Relaxed structures from a DFT study of W on Co's site at the prismatic ⟨a⟩ edge dislocation in Co (P63/mmc)

They can include metastable forms and reference structures, such as a clean host or a free molecule. Learned potentials proposed many of the starting structures, and made any amorphous part.

The defect in the dipole's cell (Co647W, net moment 1067.6 μB), relaxed in RPBE with the first 416 atoms held:
648
Lattice="34.2018 0 0 1.196 26.1624 0 0 0 8.156" pbc="T T T"
Co 23.13 1.136 0.001
Co 25.724 1.114 0.001
Co 20.522 1.218 0.001
Co 28.325 1.156 0.001
Co 30.947 1.248 0.001
Co 17.907 1.325 0.001
Co 15.282 1.448 0.001
Co 33.582 1.363 0.001
Co 2.027 1.491 0.001
Co 4.681 1.609 0.001
Co 12.645 1.569 0.001
Co 7.336 1.68 0.001
Co 10.004 1.654 0.001
Co 21.863 3.33 0.001
Co 24.433 3.286 0.001
Co 27.003 3.29 0.001
Co 29.584 3.343 0.001
Co 19.279 3.416 0.001
Co 32.184 3.433 0.001
Co 0.604 3.548 0.001
Co 16.681 3.523 0.001
Co 14.055 3.643 0.001
Co 3.256 3.677 0.001
Co 5.948 3.788 0.001
Co 8.689 3.794 0.001
Co 11.393 3.764 0.001
Co 20.625 5.539 0.001
Co 23.17 5.476 0.001
Co 25.712 5.454 0
Co 28.258 5.478 0
Co 30.814 5.542 0
Co 18.069 5.632 0.001
Co 33.387 5.639 0
Co 15.489 5.74 0.001
Co 1.791 5.756 0
Co 4.462 5.893 0
Co 12.86 5.859 0.001
Co 7.307 5.96 0.001
Co 10.089 5.976 0.001
Co 31.973 7.774 0
Co 16.964 7.889 0.001
Co 34.456 7.896 0.001
Co 14.511 8.026 0.001
Co 2.693 8.055 0.001
Co 12.108 8.194 0.001
Co 5.075 8.252 0.001
Co 7.418 8.374 0.002
Co 9.756 8.363 0.001
Co 1.332 10.203 0.001
Co 15.864 10.191 0.001
Co 13.442 10.341 0.001
Co 3.75 10.373 0.001
Co 6.172 10.517 0.001
Co 11.025 10.488 0.001
Co 8.597 10.565 0.001
Co 2.466 12.515 0.001
Co 14.72 12.501 0.001
Co 4.905 12.645 0.001
Co 12.286 12.629 0.001
Co 7.365 12.718 0.001
Co 9.833 12.71 0.001
Co 3.648 14.791 0.001
Co 13.531 14.785 0.001
Co 6.114 14.875 0.001
Co 8.594 14.902 0.001
Co 11.071 14.87 0.001
Co 2.369 16.935 0.001
Co 14.794 16.94 0.001
Co 4.845 17.024 0.001
Co 12.322 17.026 0.001
Co 7.337 17.072 0.001
Co 9.833 17.072 0.001
Co 1.031 19.062 0.001
Co 16.109 19.079 0.001
Co 3.535 19.158 0.001
Co 6.054 19.223 0.001
Co 8.577 19.248 0.001
Co 11.097 19.229 0.001
Co 13.61 19.169 0.001
Co 2.163 21.256 0.001
Co 4.732 21.344 0.001
Co 14.95 21.284 0.001
Co 7.291 21.399 0.001
Co 9.845 21.406 0.001
Co 12.396 21.365 0.001
Co 18.925 23.246 0.001
Co 32.335 23.191 0.001
Co 34.966 23.315 0.001
Co 3.377 23.429 0.001
Co 16.319 23.366 0.001
Co 5.975 23.517 0.001
Co 11.141 23.542 0.001
Co 13.726 23.47 0.001
Co 8.561 23.56 0.001
Co 30.901 25.236 0.001
Co 20.338 25.301 0.001
Co 17.711 25.425 0.001
Co 33.546 25.354 0.001
Co 1.986 25.481 0.001
Co 15.089 25.548 0.001
Co 4.62 25.599 0.001
Co 12.473 25.646 0.001
Co 7.243 25.683 0.001
Co 9.857 25.705 0.001
Co 21.805 0.52 2.04
Co 24.421 0.459 2.04
Co 27.035 0.479 2.04
Co 19.189 0.621 2.04
Co 29.657 0.562 2.04
Co 16.566 0.744 2.04
Co 32.291 0.679 2.04
Co 0.731 0.806 2.04
Co 3.376 0.924 2.04
Co 13.939 0.867 2.04
Co 6.025 1.021 2.04
Co 8.662 1.047 2.04
Co 11.309 0.97 2.04
Co 23.138 2.623 2.04
Co 25.718 2.604 2.04
Co 28.304 2.644 2.04
Co 20.552 2.698 2.04
Co 30.901 2.732 2.04
Co 17.96 2.802 2.04
Co 33.513 2.845 2.04
Co 15.352 2.922 2.04
Co 1.942 2.969 2.04
Co 12.724 3.042 2.04
Co 4.597 3.087 2.04
Co 10.064 3.137 2.04
Co 7.308 3.195 2.04
Co 21.884 4.802 2.04
Co 24.435 4.759 2.039
Co 26.988 4.764 2.04
Co 29.547 4.817 2.04
Co 19.329 4.884 2.04
Co 32.116 4.905 2.04
Co 0.498 5.011 2.04
Co 16.766 4.986 2.04
Co 3.113 5.12 2.04
Co 14.178 5.092 2.04
Co 5.794 5.2 2.04
Co 8.76 5.176 2.04
Co 11.54 5.184 2.04
Co 18.172 7.089 2.04
Co 33.251 7.098 2.04
Co 1.523 7.213 2.04
Co 15.695 7.195 2.04
Co 3.937 7.349 2.04
Co 13.263 7.314 2.04
Co 10.896 7.438 2.04
Co 6.281 7.463 2.041
Co 8.582 7.479 2.041
Co 17.037 9.339 2.04
Co 34.367 9.346 2.04
Co 2.593 9.495 2.04
Co 14.605 9.47 2.04
Co 12.192 9.616 2.04
Co 5.001 9.655 2.04
Co 9.791 9.741 2.04
Co 7.399 9.761 2.041
Co 1.31 11.644 2.04
Co 15.879 11.634 2.04
Co 3.734 11.798 2.04
Co 13.454 11.774 2.04
Co 6.161 11.919 2.04
Co 11.028 11.897 2.04
Co 8.596 11.958 2.04
Co 14.705 13.942 2.04
Co 2.472 13.952 2.04
Co 4.911 14.076 2.04
Co 7.362 14.142 2.04
Co 9.819 14.136 2.04
Co 12.267 14.062 2.04
Co 3.635 16.233 2.04
Co 13.528 16.227 2.04
Co 6.105 16.314 2.04
Co 8.584 16.34 2.04
Co 11.061 16.309 2.04
Co 2.308 18.386 2.04
Co 14.834 18.39 2.04
Co 4.811 18.475 2.04
Co 7.321 18.523 2.04
Co 9.83 18.522 2.04
Co 12.336 18.475 2.04
Co 16.21 20.536 2.04
Co 35.093 20.521 2.04
Co 3.465 20.619 2.04
Co 13.654 20.628 2.04
Co 6.022 20.685 2.04
Co 8.568 20.71 2.04
Co 11.11 20.689 2.04
Co 17.597 22.646 2.04
Co 33.674 22.612 2.04
Co 2.094 22.727 2.04
Co 4.695 22.818 2.04
Co 12.416 22.836 2.04
Co 14.999 22.752 2.04
Co 7.276 22.873 2.04
Co 9.846 22.879 2.04
Co 18.995 24.721 2.04
Co 32.25 24.669 2.04
Co 16.37 24.843 2.04
Co 34.897 24.797 2.04
Co 3.33 24.912 2.04
Co 5.953 25.005 2.04
Co 8.555 25.049 2.04
Co 11.148 25.03 2.04
Co 13.756 24.95 2.04
Co 23.13 1.136 4.079
Co 25.724 1.114 4.079
Co 20.522 1.218 4.079
Co 28.325 1.156 4.079
Co 30.947 1.248 4.079
Co 17.907 1.325 4.079
Co 15.282 1.448 4.079
Co 33.582 1.363 4.079
Co 2.027 1.491 4.079
Co 4.681 1.609 4.079
Co 12.645 1.569 4.079
Co 7.336 1.68 4.079
Co 10.004 1.654 4.079
Co 21.863 3.33 4.079
Co 24.433 3.286 4.079
Co 27.003 3.29 4.079
Co 29.584 3.343 4.079
Co 19.279 3.416 4.079
Co 32.184 3.433 4.079
Co 0.604 3.548 4.078
Co 16.681 3.523 4.079
Co 14.055 3.643 4.079
Co 3.256 3.677 4.079
Co 5.948 3.788 4.079
Co 8.689 3.794 4.079
Co 11.393 3.764 4.079
Co 20.625 5.539 4.079
Co 23.17 5.476 4.079
Co 25.712 5.454 4.078
Co 28.258 5.478 4.078
Co 30.814 5.542 4.078
Co 18.069 5.632 4.079
Co 33.387 5.639 4.078
Co 15.489 5.74 4.079
Co 1.791 5.756 4.078
Co 4.462 5.893 4.078
Co 12.86 5.859 4.079
Co 7.307 5.96 4.079
Co 10.089 5.976 4.079
Co 31.973 7.774 4.078
Co 16.964 7.889 4.079
Co 34.456 7.897 4.079
Co 14.511 8.026 4.079
Co 2.693 8.055 4.079
Co 12.108 8.194 4.079
Co 5.075 8.252 4.079
Co 7.418 8.374 4.08
Co 9.756 8.363 4.079
Co 1.332 10.203 4.079
Co 15.864 10.191 4.079
Co 13.442 10.341 4.079
Co 3.75 10.373 4.079
Co 6.172 10.517 4.079
Co 11.025 10.488 4.079
Co 8.597 10.565 4.079
Co 2.466 12.515 4.079
Co 14.72 12.501 4.079
Co 4.905 12.645 4.079
Co 12.286 12.629 4.079
Co 7.365 12.718 4.079
Co 9.833 12.71 4.079
Co 3.648 14.791 4.079
Co 13.531 14.785 4.079
Co 6.114 14.875 4.079
Co 8.594 14.902 4.079
Co 11.071 14.87 4.079
Co 2.369 16.935 4.079
Co 14.794 16.94 4.079
Co 4.845 17.024 4.079
Co 12.322 17.026 4.079
Co 7.337 17.072 4.079
Co 9.833 17.072 4.079
Co 1.031 19.062 4.079
Co 16.109 19.079 4.079
Co 3.535 19.158 4.079
Co 6.054 19.223 4.079
Co 8.577 19.248 4.079
Co 11.097 19.229 4.079
Co 13.61 19.169 4.079
Co 2.163 21.256 4.079
Co 4.732 21.344 4.079
Co 14.95 21.284 4.079
Co 7.291 21.399 4.079
Co 9.845 21.406 4.079
Co 12.396 21.365 4.079
Co 18.925 23.246 4.079
Co 32.335 23.191 4.079
Co 34.966 23.315 4.079
Co 3.377 23.429 4.079
Co 16.319 23.366 4.079
Co 5.975 23.517 4.079
Co 11.141 23.542 4.079
Co 13.726 23.47 4.079
Co 8.561 23.56 4.079
Co 30.901 25.236 4.079
Co 20.338 25.301 4.079
Co 17.711 25.425 4.079
Co 33.546 25.354 4.079
Co 1.986 25.481 4.079
Co 15.089 25.548 4.079
Co 4.62 25.599 4.079
Co 12.473 25.646 4.079
Co 7.243 25.683 4.079
Co 9.857 25.705 4.079
Co 21.805 0.52 6.118
Co 24.421 0.459 6.118
Co 27.035 0.479 6.118
Co 19.189 0.621 6.118
Co 29.657 0.562 6.118
Co 16.566 0.744 6.118
Co 32.291 0.679 6.118
Co 0.731 0.806 6.118
Co 3.376 0.924 6.118
Co 13.939 0.867 6.118
Co 6.025 1.021 6.118
Co 8.662 1.047 6.118
Co 11.309 0.97 6.118
Co 23.138 2.623 6.118
Co 25.718 2.604 6.118
Co 28.304 2.644 6.118
Co 20.552 2.698 6.118
Co 30.901 2.732 6.118
Co 17.96 2.802 6.118
Co 33.513 2.845 6.118
Co 15.352 2.922 6.118
Co 1.942 2.969 6.118
Co 12.724 3.042 6.118
Co 4.597 3.087 6.118
Co 10.064 3.137 6.118
Co 7.308 3.195 6.118
Co 21.884 4.802 6.118
Co 24.435 4.759 6.117
Co 26.988 4.764 6.118
Co 29.547 4.817 6.118
Co 19.329 4.884 6.118
Co 32.116 4.905 6.118
Co 0.498 5.011 6.118
Co 16.766 4.986 6.118
Co 3.113 5.12 6.118
Co 14.178 5.092 6.118
Co 5.794 5.2 6.118
Co 8.76 5.176 6.118
Co 11.54 5.184 6.118
Co 18.172 7.089 6.118
Co 33.251 7.098 6.118
Co 1.523 7.213 6.118
Co 15.695 7.195 6.118
Co 3.937 7.349 6.118
Co 13.263 7.314 6.118
Co 10.896 7.438 6.118
Co 6.281 7.463 6.119
Co 8.582 7.479 6.119
Co 17.037 9.339 6.118
Co 34.367 9.346 6.118
Co 2.593 9.495 6.118
Co 14.605 9.47 6.118
Co 12.192 9.616 6.118
Co 5.001 9.655 6.118
Co 9.791 9.741 6.118
Co 7.399 9.761 6.119
Co 1.31 11.644 6.118
Co 15.879 11.634 6.118
Co 3.734 11.798 6.118
Co 13.454 11.774 6.118
Co 6.161 11.919 6.118
Co 11.028 11.897 6.118
Co 8.596 11.958 6.118
Co 14.705 13.942 6.118
Co 2.472 13.952 6.118
Co 4.911 14.076 6.118
Co 7.362 14.142 6.118
Co 9.819 14.136 6.118
Co 12.267 14.062 6.118
Co 3.635 16.233 6.118
Co 13.528 16.227 6.118
Co 6.105 16.314 6.118
Co 8.584 16.34 6.118
Co 11.061 16.309 6.118
Co 2.308 18.386 6.118
Co 14.834 18.39 6.118
Co 4.811 18.475 6.118
Co 7.321 18.523 6.118
Co 9.83 18.522 6.118
Co 12.336 18.475 6.118
Co 16.21 20.536 6.118
Co 35.093 20.521 6.118
Co 3.465 20.619 6.118
Co 13.654 20.628 6.118
Co 6.022 20.685 6.118
Co 8.568 20.71 6.118
Co 11.11 20.689 6.118
Co 17.597 22.646 6.118
Co 33.674 22.612 6.118
Co 2.094 22.727 6.118
Co 4.695 22.818 6.118
Co 12.416 22.836 6.118
Co 14.999 22.752 6.118
Co 7.276 22.873 6.118
Co 9.846 22.879 6.118
Co 18.995 24.721 6.118
Co 32.25 24.669 6.118
Co 16.37 24.843 6.118
Co 34.897 24.797 6.118
Co 3.33 24.912 6.118
Co 5.953 25.005 6.118
Co 8.555 25.049 6.118
Co 11.148 25.03 6.118
Co 13.756 24.95 6.118
Co 24.45 7.639 0.001
Co 26.961 7.636 0
Co 21.944 7.689 0
Co 29.471 7.683 0
Co 19.447 7.778 0.001
Co 23.219 9.85 0
Co 25.698 9.816 -0.001
Co 28.179 9.84 0
Co 20.755 9.942 0.001
Co 30.647 9.926 0.001
Co 33.101 10.049 0
Co 18.301 10.056 0.001
Co 24.461 12.015 -0.001
Co 26.923 12.006 0
Co 22.018 12.108 0
Co 29.371 12.083 0
Co 19.579 12.227 0.001
Co 31.811 12.204 0.001
Co 17.148 12.363 0.001
Co 34.24 12.357 0
Co 28.116 14.246 0.011
Co 23.264 14.279 0.011
Co 20.832 14.398 0
Co 30.551 14.359 0
Co 18.405 14.535 0.001
Co 32.975 14.513 0.001
Co 1.203 14.665 0.001
Co 15.973 14.667 0.001
Co 29.3 16.504 0
Co 22.08 16.56 0
Co 19.671 16.701 0
Co 31.702 16.663 0
Co 17.243 16.83 0
Co 34.124 16.813 0
Co 25.714 18.678 0.038
Co 30.361 18.809 -0.001
Co 21.017 18.857 -0.001
Co 32.767 18.948 0
Co 18.584 18.974 0
Co 22.721 20.994 0.002
Co 28.488 20.974 0.001
Co 31.164 21.042 0.002
Co 20.094 21.078 0.001
Co 17.511 21.183 0.001
Co 33.781 21.151 0.001
Co 24.204 23.034 0.001
Co 26.958 22.959 0.002
Co 21.546 23.133 0
Co 29.682 23.079 0
Co 25.615 25.117 0.001
Co 28.249 25.138 0.001
Co 22.966 25.199 0.001
Co 23.182 6.934 2.04
Co 25.703 6.912 2.039
Co 28.228 6.937 2.039
Co 20.669 6.996 2.04
Co 30.747 7.001 2.039
Co 21.955 9.134 2.04
Co 24.446 9.085 2.04
Co 26.946 9.083 2.04
Co 29.441 9.129 2.039
Co 19.487 9.227 2.04
Co 31.915 9.223 2.04
Co 25.688 11.248 2.04
Co 23.205 11.279 2.04
Co 28.175 11.27 2.04
Co 20.749 11.38 2.04
Co 30.639 11.364 2.04
Co 18.308 11.5 2.04
Co 33.084 11.491 2.04
Co 24.428 13.412 2.04
Co 26.94 13.401 2.041
Co 21.987 13.537 2.04
Co 29.389 13.509 2.04
Co 31.826 13.639 2.04
Co 19.558 13.666 2.04
Co 17.133 13.805 2.04
Co 34.249 13.798 2.04
W 25.688 15.597 2.042
Co 23.21 15.695 2.04
Co 28.164 15.65 2.04
Co 20.816 15.832 2.04
Co 30.563 15.782 2.04
Co 18.408 15.979 2.04
Co 32.966 15.954 2.04
Co 1.189 16.108 2.04
Co 15.977 16.112 2.04
Co 26.905 17.835 2.04
Co 24.509 17.851 2.04
Co 29.241 17.899 2.04
Co 22.161 17.981 2.04
Co 19.762 18.146 2.04
Co 31.609 18.102 2.04
Co 17.314 18.28 2.04
Co 34.036 18.262 2.04
Co 24.165 20.224 2.041
Co 26.951 20.244 2.038
Co 21.408 20.313 2.04
Co 29.806 20.264 2.04
Co 18.785 20.43 2.04
Co 32.487 20.405 2.04
Co 22.871 22.417 2.04
Co 25.575 22.377 2.04
Co 28.331 22.384 2.04
Co 20.218 22.528 2.04
Co 31.021 22.483 2.04
Co 24.269 24.518 2.04
Co 26.939 24.484 2.04
Co 21.627 24.604 2.04
Co 29.598 24.555 2.04
Co 25.714 18.678 4.043
Co 24.45 7.639 4.079
Co 26.961 7.636 4.079
Co 21.944 7.689 4.079
Co 29.472 7.683 4.079
Co 19.447 7.778 4.079
Co 23.219 9.85 4.079
Co 25.698 9.816 4.08
Co 28.179 9.84 4.079
Co 20.754 9.941 4.079
Co 30.647 9.926 4.079
Co 33.101 10.049 4.079
Co 18.301 10.056 4.079
Co 24.461 12.015 4.08
Co 26.923 12.006 4.08
Co 22.018 12.108 4.079
Co 29.371 12.083 4.079
Co 19.579 12.227 4.079
Co 31.811 12.204 4.079
Co 17.148 12.363 4.079
Co 34.24 12.357 4.079
Co 25.689 14.171 4.115
Co 28.116 14.246 4.068
Co 23.265 14.279 4.069
Co 20.832 14.398 4.08
Co 30.551 14.359 4.08
Co 18.405 14.535 4.079
Co 32.975 14.513 4.079
Co 1.203 14.665 4.079
Co 15.973 14.667 4.079
Co 24.475 16.45 4.11
Co 26.911 16.421 4.11
Co 29.3 16.504 4.079
Co 22.08 16.56 4.08
Co 19.671 16.701 4.08
Co 31.702 16.664 4.08
Co 17.243 16.83 4.08
Co 34.124 16.813 4.08
Co 23.39 18.748 4.082
Co 28.021 18.712 4.082
Co 30.361 18.809 4.08
Co 21.017 18.857 4.081
Co 32.767 18.948 4.08
Co 18.584 18.975 4.08
Co 22.721 20.994 4.078
Co 25.483 20.981 4.085
Co 28.487 20.974 4.079
Co 31.165 21.042 4.079
Co 20.094 21.078 4.079
Co 17.511 21.183 4.079
Co 33.781 21.151 4.079
Co 24.205 23.034 4.079
Co 26.958 22.96 4.078
Co 21.546 23.133 4.079
Co 29.682 23.078 4.08
Co 25.615 25.118 4.079
Co 28.249 25.138 4.079
Co 22.966 25.199 4.079
Co 23.183 6.935 6.118
Co 25.703 6.914 6.117
Co 28.227 6.938 6.117
Co 20.67 6.997 6.118
Co 30.747 7.002 6.117
Co 21.957 9.138 6.118
Co 24.447 9.09 6.118
Co 26.945 9.088 6.117
Co 29.439 9.133 6.117
Co 19.488 9.228 6.118
Co 31.914 9.224 6.117
Co 23.209 11.292 6.118
Co 25.688 11.261 6.118
Co 28.171 11.281 6.118
Co 20.752 11.384 6.118
Co 30.636 11.367 6.118
Co 18.31 11.501 6.118
Co 33.082 11.492 6.118
Co 24.437 13.45 6.118
Co 26.932 13.437 6.119
Co 21.997 13.542 6.118
Co 29.38 13.514 6.118
Co 31.82 13.641 6.118
Co 19.563 13.668 6.118
Co 17.136 13.806 6.118
Co 34.247 13.799 6.118
Co 25.689 15.607 6.118
Co 28.123 15.639 6.118
Co 23.252 15.681 6.118
Co 20.837 15.831 6.118
Co 30.543 15.781 6.118
Co 18.416 15.979 6.118
Co 32.958 15.953 6.118
Co 1.185 16.108 6.118
Co 15.98 16.112 6.118
Co 24.545 17.836 6.118
Co 26.869 17.813 6.118
Co 29.217 17.897 6.117
Co 22.183 17.976 6.118
Co 19.773 18.145 6.118
Co 31.597 18.101 6.118
Co 17.318 18.28 6.118
Co 34.031 18.262 6.118
Co 24.154 20.209 6.118
Co 26.961 20.221 6.118
Co 21.411 20.309 6.118
Co 29.807 20.261 6.118
Co 18.787 20.429 6.118
Co 32.485 20.404 6.118
Co 22.872 22.414 6.118
Co 25.578 22.375 6.118
Co 28.328 22.38 6.118
Co 20.219 22.526 6.118
Co 31.019 22.482 6.118
Co 24.27 24.516 6.118
Co 26.939 24.483 6.118
Co 21.628 24.603 6.118
Co 29.596 24.555 6.118
Co 25.689 14.172 8.122
Co 26.91 16.42 8.126
Co 24.475 16.45 8.127
Co 23.39 18.748 8.155
Co 28.021 18.712 8.153
Co 25.482 20.98 8.15
